Relaxed structures from a DFT study of SiN(CH3)2 adsorbed on Si-terminated ZrSi2(021) (axes c < a < b)

They can include metastable forms and reference structures, such as a clean host or a free molecule. Learned potentials proposed many of the starting structures, and made any amorphous part.

A slab (C2H6NSi37Zr18), relaxed in rev-vdW-DF2 with the first 30 atoms held:
64
Lattice="9.9472 0 0 -3.7619 9.2084 0 0 0 27.5" pbc="T T F"
Si 2.498 0.55 6
Si 4.559 3.619 6
Si 6.621 6.689 6
Si 7.399 1.712 6.352
Si -0.487 4.781 6.352
Si 1.575 7.851 6.352
Zr 9.669 0.187 7.045
Zr 1.783 3.256 7.045
Zr 3.845 6.326 7.045
Zr 4.782 1.242 7.301
Zr 6.844 4.311 7.301
Zr -1.041 7.381 7.301
Si -0.833 2.787 7.993
Si 1.229 5.856 7.993
Si 3.291 8.926 7.993
Si 2.007 0.879 8.345
Si 4.068 3.949 8.345
Si 6.13 7.018 8.345
Si 5.917 2.707 9.291
Si -1.969 5.777 9.291
Si 0.093 8.846 9.291
Si 8.756 0.8 9.642
Si 0.871 3.869 9.642
Si 2.932 6.939 9.642
Zr 3.141 2.345 10.335
Zr 5.202 5.414 10.335
Zr -2.683 8.484 10.335
Zr 6.14 0.33 10.591
Zr 8.202 3.4 10.591
Zr 0.316 6.469 10.591
Si 0.519 1.878 11.295
Si 2.574 4.952 11.275
Si 4.636 8.022 11.274
Si 5.401 3.064 11.653
Si -2.495 6.119 11.653
Si -0.424 9.195 11.663
Si 7.225 1.836 12.582
Si -0.667 4.896 12.582
Si 1.382 7.981 12.644
Si 2.276 2.967 12.974
Si 4.31 6.014 12.986
Si -3.584 9.049 12.976
Zr 4.564 1.438 13.63
Zr 6.603 4.474 13.645
Zr -1.303 7.508 13.627
Zr -0.42 2.508 13.847
Zr 1.658 5.547 13.859
Zr 3.739 8.644 13.855
Si 1.77 1.036 14.45
Si 3.882 4.099 14.517
Si 5.921 7.133 14.518
Si 7.029 1.963 14.922
Si -0.861 5.028 14.922
Si 1.245 8.077 15.023
Si 3.223 0.063 15.866
H 1.116 0.943 17.47
N 3.055 0.127 17.575
H 1.218 8.555 17.939
C 1.843 0.605 18.222
C 0.319 8.868 18.49
H -2.385 9.012 18.823
H 2.068 1.454 18.893
H -0.039 8.006 19.084
H 4.371 0.462 19.192

A slab (C2H6NSi37Zr18), relaxed in rev-vdW-DF2 with the first 30 atoms held:
64
Lattice="9.9472 0 0 -3.7619 9.2084 0 0 0 27.5" pbc="T T F"
Si 2.498 0.55 6
Si 4.559 3.619 6
Si 6.621 6.689 6
Si 7.399 1.712 6.352
Si -0.487 4.781 6.352
Si 1.575 7.851 6.352
Zr 9.669 0.187 7.045
Zr 1.783 3.256 7.045
Zr 3.845 6.326 7.045
Zr 4.782 1.242 7.301
Zr 6.844 4.311 7.301
Zr -1.041 7.381 7.301
Si -0.833 2.787 7.993
Si 1.229 5.856 7.993
Si 3.291 8.926 7.993
Si 2.007 0.879 8.345
Si 4.068 3.949 8.345
Si 6.13 7.018 8.345
Si 5.917 2.707 9.291
Si -1.969 5.777 9.291
Si 0.093 8.846 9.291
Si 8.756 0.8 9.642
Si 0.871 3.869 9.642
Si 2.932 6.939 9.642
Zr 3.141 2.345 10.335
Zr 5.202 5.414 10.335
Zr -2.683 8.484 10.335
Zr 6.14 0.33 10.591
Zr 8.202 3.4 10.591
Zr 0.316 6.469 10.591
Si 0.504 1.883 11.259
Si 2.57 4.96 11.259
Si 4.631 8.025 11.286
Si 5.425 3.043 11.656
Si -2.482 6.122 11.672
Si -0.404 9.174 11.656
Si 7.245 1.83 12.61
Si -0.649 4.89 12.604
Si 1.408 7.949 12.61
Si 2.271 2.93 12.838
Si 4.323 6.037 13.04
Si -3.592 9.062 13.04
Zr 4.571 1.384 13.638
Zr 6.632 4.466 13.665
Zr -1.265 7.519 13.666
Zr -0.339 2.521 13.827
Zr 1.662 5.501 13.827
Zr 3.73 8.63 13.878
Si 1.921 0.988 14.445
Si 3.935 3.986 14.447
Si 5.95 7.139 14.57
Si 7.059 1.958 14.953
Si -0.901 5.059 14.958
Si 1.22 8.072 14.953
Si 1.979 3.125 15.569
N 1.844 3.211 17.285
H 0.596 1.516 17.4
H 3.066 4.921 17.437
C 0.949 2.342 18.034
C 2.386 4.318 18.056
H 0.065 2.897 18.4
H 1.581 4.981 18.428
H 1.47 1.91 18.907
H 2.951 3.942 18.927

A slab (C2H6NSi37Zr18), relaxed in rev-vdW-DF2 with the first 30 atoms held:
64
Lattice="9.9472 0 0 -3.7619 9.2084 0 0 0 27.5" pbc="T T F"
Si 2.498 0.55 6
Si 4.559 3.619 6
Si 6.621 6.689 6
Si 7.399 1.712 6.352
Si -0.487 4.781 6.352
Si 1.575 7.851 6.352
Zr 9.669 0.187 7.045
Zr 1.783 3.256 7.045
Zr 3.845 6.326 7.045
Zr 4.782 1.242 7.301
Zr 6.844 4.311 7.301
Zr -1.041 7.381 7.301
Si -0.833 2.787 7.993
Si 1.229 5.856 7.993
Si 3.291 8.926 7.993
Si 2.007 0.879 8.345
Si 4.068 3.949 8.345
Si 6.13 7.018 8.345
Si 5.917 2.707 9.291
Si -1.969 5.777 9.291
Si 0.093 8.846 9.291
Si 8.756 0.8 9.642
Si 0.871 3.869 9.642
Si 2.932 6.939 9.642
Zr 3.141 2.345 10.335
Zr 5.202 5.414 10.335
Zr -2.683 8.484 10.335
Zr 6.14 0.33 10.591
Zr 8.202 3.4 10.591
Zr 0.316 6.469 10.591
Si 0.504 1.883 11.259
Si 2.57 4.96 11.259
Si 4.632 8.025 11.286
Si 5.425 3.043 11.656
Si -2.482 6.122 11.672
Si -0.404 9.174 11.656
Si 7.244 1.83 12.61
Si -0.649 4.89 12.604
Si 1.408 7.949 12.61
Si 2.27 2.929 12.838
Si 4.323 6.037 13.04
Si -3.592 9.062 13.04
Zr 4.571 1.384 13.638
Zr 6.632 4.466 13.666
Zr -1.265 7.519 13.666
Zr -0.34 2.521 13.827
Zr 1.662 5.501 13.827
Zr 3.73 8.63 13.879
Si 1.922 0.989 14.446
Si 3.935 3.986 14.446
Si 5.95 7.139 14.57
Si 7.059 1.958 14.953
Si -0.901 5.059 14.957
Si 1.219 8.072 14.953
Si 1.979 3.125 15.568
N 1.843 3.218 17.284
H 0.664 1.476 17.421
H 2.997 4.978 17.415
C 0.981 2.327 18.043
C 2.335 4.36 18.039
H 0.072 2.851 18.396
H 1.501 4.997 18.392
H 1.515 1.931 18.925
H 2.906 4.022 18.921

A slab (C2H6NSi37Zr18), relaxed in rev-vdW-DF2 with the first 30 atoms held:
64
Lattice="9.9472 0 0 -3.7619 9.2084 0 0 0 27.5" pbc="T T F"
Si 2.498 0.55 6
Si 4.559 3.619 6
Si 6.621 6.689 6
Si 7.399 1.712 6.352
Si -0.487 4.781 6.352
Si 1.575 7.851 6.352
Zr 9.669 0.187 7.045
Zr 1.783 3.256 7.045
Zr 3.845 6.326 7.045
Zr 4.782 1.242 7.301
Zr 6.844 4.311 7.301
Zr -1.041 7.381 7.301
Si -0.833 2.787 7.993
Si 1.229 5.856 7.993
Si 3.291 8.926 7.993
Si 2.007 0.879 8.345
Si 4.068 3.949 8.345
Si 6.13 7.018 8.345
Si 5.917 2.707 9.291
Si -1.969 5.777 9.291
Si 0.093 8.846 9.291
Si 8.756 0.8 9.642
Si 0.871 3.869 9.642
Si 2.932 6.939 9.642
Zr 3.141 2.345 10.335
Zr 5.202 5.414 10.335
Zr -2.683 8.484 10.335
Zr 6.14 0.33 10.591
Zr 8.202 3.4 10.591
Zr 0.316 6.469 10.591
Si 0.512 1.883 11.274
Si 2.574 4.953 11.274
Si 4.644 8.017 11.295
Si 5.391 3.05 11.653
Si -2.487 6.125 11.663
Si -0.422 9.204 11.653
Si 7.218 1.826 12.582
Si -0.68 4.911 12.644
Si 1.401 7.974 12.581
Si 2.248 2.944 12.986
Si 4.3 5.979 12.975
Si -3.547 9.105 12.975
Zr 4.541 1.404 13.645
Zr 6.581 4.439 13.629
Zr -1.258 7.576 13.627
Zr 3.705 8.648 13.847
Zr -0.403 2.478 13.857
Zr 1.677 5.575 13.857
Si 1.821 1.03 14.517
Si 3.859 4.064 14.517
Si 5.896 7.176 14.452
Si 7.026 1.958 14.922
Si 1.206 8.103 14.922
Si -0.819 5.004 15.023
Si 7.351 6.207 15.868
H 5.508 7.541 17.487
N 7.214 6.311 17.578
H -1.043 5.099 17.932
C 6.159 7.066 18.234
C -1.813 5.651 18.489
H 5.538 6.405 18.866
H 6.586 7.857 18.876
H 7.598 4.933 19.138
H -1.307 6.388 19.139
